Relaxed surfaces of Hg2CdSe2S (Cmc21)

Miller indices refer to the conventional cell with roughly a = 12.9 Å, b = 7.4 Å, c = 7.0 Å. A slab's termination, or an adsorbate's site, needn't be the most stable one. Unless it was free, the lattice is the bulk crystal's, which may come from another functional.

A (100) slab (4 Cd, 8 Hg, 4 S and 8 Se atoms), relaxed in r2SCAN:
24
Lattice="7.027 0 0 0 7.4405 0 0 0 25.0591" pbc="T T F"
Se 6.185 1.39 7.021
Se 2.672 6.051 7.021
Hg 3.774 0.82 7.747
Hg 0.261 6.621 7.747
Cd 0.062 2.575 9.205
Cd 3.575 4.865 9.205
S 2.628 2.493 9.316
S 6.141 4.948 9.316
Se 6.136 1.252 11.348
Se 2.622 6.189 11.348
Hg 3.438 1.319 11.49
Hg 6.951 6.121 11.49
Hg 6.951 2.401 13.569
Hg 3.438 5.04 13.569
Se 2.622 2.468 13.711
Se 6.136 4.972 13.711
S 6.141 1.227 15.743
S 2.628 6.213 15.743
Cd 3.575 1.145 15.854
Cd 0.062 6.296 15.854
Hg 0.261 2.901 17.312
Hg 3.774 4.54 17.312
Se 2.672 2.331 18.038
Se 6.185 5.11 18.038

A (110) slab (4 Cd, 8 Hg, 4 S and 8 Se atoms), relaxed in r2SCAN with the first 8 atoms held:
24
Lattice="7.027 0 0 0 7.4475 0 0 0 25.1899" pbc="T T F"
Hg 7.026 1.279 11.424
Se 2.685 1.271 11.455
Se 6.198 6.191 11.524
Hg 3.512 6.182 11.554
Se 6.198 2.529 13.636
Hg 3.512 2.559 13.644
Cd 0.13 5.008 13.704
S 2.678 4.992 13.677
Se 6.275 6.068 7.021
S 2.655 1.388 7.177
Hg 3.915 6.799 7.622
Cd 0.346 0.823 7.82
Cd 3.588 2.507 9.254
S 6.166 2.462 9.299
Hg 0.006 4.927 9.301
Se 2.706 5.005 9.301
Se 2.672 1.225 15.791
Hg 6.977 1.178 15.829
Cd 3.616 6.173 15.754
S 6.19 6.151 15.768
Hg 0.323 4.514 17.391
Hg 3.834 2.949 17.456
Se 2.72 5.179 18.05
Se 6.242 2.308 18.116

A (310) slab (6 Cd, 12 Hg, 6 S and 12 Se atoms), relaxed in r2SCAN:
36
Lattice="7.027 0 0 0 12.8914 0 0 0 23.212" pbc="T T F"
Se 2.744 4.197 6.923
Se 2.76 12.864 7.026
S 2.641 8.728 7.124
Hg 0.383 4.366 7.871
Hg 3.32 6.501 7.949
Cd 0.367 8.654 8.018
Hg 0.397 12.843 7.954
Cd 3.556 10.731 8.38
Hg 3.344 2.102 8.469
Se 6.123 2.147 8.617
Se 6.055 6.484 8.565
S 6.131 10.746 8.617
Se 2.635 6.376 10.758
S 2.598 2.196 10.944
Se 2.583 10.772 10.887
Cd 0.032 2.182 11.121
Hg 6.896 10.824 11.149
Hg 0.008 6.38 11.158
Hg 3.522 0.077 12.054
Cd 3.545 4.276 12.091
Hg 3.382 8.526 12.063
S 6.112 4.262 12.268
Se 6.096 8.577 12.325
Se 6.149 0.082 12.454
Se 2.609 4.311 14.595
S 2.618 8.603 14.595
Se 2.542 12.865 14.647
Hg 6.857 4.356 14.743
Cd 0.042 8.618 14.832
Cd 3.881 10.695 15.194
Hg 3.896 2.092 15.341
Hg 3.911 6.506 15.258
Hg 6.833 12.848 15.263
S 6.154 10.621 16.088
Se 6.273 6.486 16.186
Se 6.257 2.261 16.289

A (010) slab (6 Cd, 12 Hg, 6 S and 12 Se atoms), relaxed in r2SCAN:
36
Lattice="7.027 0 0 0 12.9036 0 0 0 23.2129" pbc="T T F"
S 6.156 0 7.021
Se 6.247 4.412 7.009
Se 6.247 8.492 7.009
Cd 3.884 0 7.926
Hg 3.892 4.327 7.961
Hg 3.892 8.577 7.961
Hg 6.853 2.136 8.133
Hg 6.853 10.767 8.133
Cd 0.038 6.452 8.509
Se 2.565 2.154 8.595
Se 2.565 10.75 8.595
S 2.631 6.452 8.659
Se 6.136 2.112 10.832
Se 6.136 10.791 10.832
S 6.108 6.452 10.893
Cd 3.539 6.452 11.071
Hg 3.48 2.138 11.194
Hg 3.48 10.765 11.194
Hg 6.993 4.314 12.019
Hg 6.993 8.59 12.019
Cd 0.026 0 12.142
S 2.594 0 12.32
Se 2.622 4.339 12.381
Se 2.622 8.564 12.381
S 6.145 0 14.554
Se 6.079 4.298 14.618
Se 6.079 8.606 14.618
Cd 3.552 0 14.704
Hg 3.34 4.316 15.079
Hg 3.34 8.588 15.079
Hg 0.378 2.125 15.252
Cd 0.371 6.452 15.287
Hg 0.378 10.778 15.252
Se 2.733 2.04 16.203
S 2.642 6.452 16.192
Se 2.733 10.864 16.203
